Relaxed crystal structures

GdZnSi (P-6m2), relaxed in r2SCAN:
{"group": "P-6m2", "cell": {"a": 4.105, "c": 4.12}, "sites": [["Gd", "1a", 0, 0, 0], ["Zn", "1d", "1/3", "2/3", 0.5], ["Si", "1f", "2/3", "1/3", 0.5]]}

GdZnSn (P3m1), relaxed in r2SCAN:
{"group": "P3m1", "cell": {"a": 4.42, "c": 4.231}, "sites": [["Gd", "1a", 0, 0, 0], ["Zn", "1b", "1/3", "2/3", 0.4418], ["Sn", "1c", "2/3", "1/3", 0.5204]]}

GdCuSi (P-6m2), relaxed in r2SCAN:
{"group": "P-6m2", "cell": {"a": 4.028, "c": 4.107}, "sites": [["Gd", "1a", 0, 0, 0], ["Cu", "1d", "1/3", "2/3", 0.5], ["Si", "1f", "2/3", "1/3", 0.5]]}

GdCuGe (P-6m2), relaxed in r2SCAN:
{"group": "P-6m2", "cell": {"a": 4.108, "c": 4.077}, "sites": [["Gd", "1a", 0, 0, 0], ["Cu", "1d", "1/3", "2/3", 0.5], ["Ge", "1f", "2/3", "1/3", 0.5]]}

GdAgSi (P-6m2), relaxed in r2SCAN:
{"group": "P-6m2", "cell": {"a": 4.393, "c": 3.751}, "sites": [["Gd", "1a", 0, 0, 0], ["Ag", "1d", "1/3", "2/3", 0.5], ["Si", "1f", "2/3", "1/3", 0.5]]}

GdNiSi (P-6m2), relaxed in PBE:
{"group": "P-6m2", "cell": {"a": 4.004, "c": 4.04}, "sites": [["Gd", "1a", 0, 0, 0], ["Ni", "1d", "1/3", "2/3", 0.5], ["Si", "1f", "2/3", "1/3", 0.5]]}

GdNiSi (P-6m2), relaxed in r2SCAN:
{"group": "P-6m2", "cell": {"a": 3.949, "c": 4.127}, "sites": [["Gd", "1a", 0, 0, 0], ["Ni", "1d", "1/3", "2/3", 0.5], ["Si", "1f", "2/3", "1/3", 0.5]]}

GdPdSi (P-6m2), relaxed in r2SCAN:
{"group": "P-6m2", "cell": {"a": 4.3, "c": 3.716}, "sites": [["Gd", "1a", 0, 0, 0], ["Pd", "1d", "1/3", "2/3", 0.5], ["Si", "1f", "2/3", "1/3", 0.5]]}

GdZnGa (P-6m2), relaxed in PBE:
{"group": "P-6m2", "cell": {"a": 4.45, "c": 3.649}, "sites": [["Gd", "1a", 0, 0, 0], ["Zn", "1d", "1/3", "2/3", 0.5], ["Ga", "1f", "2/3", "1/3", 0.5]]}

GdRhSi (P-6m2), relaxed in PBE:
{"group": "P-6m2", "cell": {"a": 4.174, "c": 3.945}, "sites": [["Gd", "1a", 0, 0, 0], ["Rh", "1d", "1/3", "2/3", 0.5], ["Si", "1f", "2/3", "1/3", 0.5]]}

GdScGe (I4/mmm), relaxed in PBE:
{"group": "I4/mmm", "cell": {"a": 4.261, "c": 15.727}, "sites": [["Gd", "4e", 0, 0, 0.3228], ["Sc", "4c", 0, 0.5, 0], ["Ge", "4e", 0, 0, 0.1256]]}

GdScSb (P4/nmm), relaxed in r2SCAN:
{"group": "P4/nmm", "origin": 2, "cell": {"a": 4.347, "c": 8.333}, "sites": [["Gd", "2c", 0.25, 0.25, 0.6463], ["Sc", "2a", 0.75, 0.25, 0], ["Sb", "2c", 0.25, 0.25, 0.2556]]}

GdScBi (I4/mmm), relaxed in PBE:
{"group": "I4/mmm", "cell": {"a": 4.477, "c": 16.845}, "sites": [["Gd", "4e", 0, 0, 0.3255], ["Sc", "4c", 0, 0.5, 0], ["Bi", "4e", 0, 0, 0.1305]]}

GdScBi (I4/mmm), relaxed in r2SCAN:
{"group": "I4/mmm", "cell": {"a": 4.462, "c": 16.771}, "sites": [["Gd", "4e", 0, 0, 0.3252], ["Sc", "4c", 0, 0.5, 0], ["Bi", "4e", 0, 0, 0.1304]]}
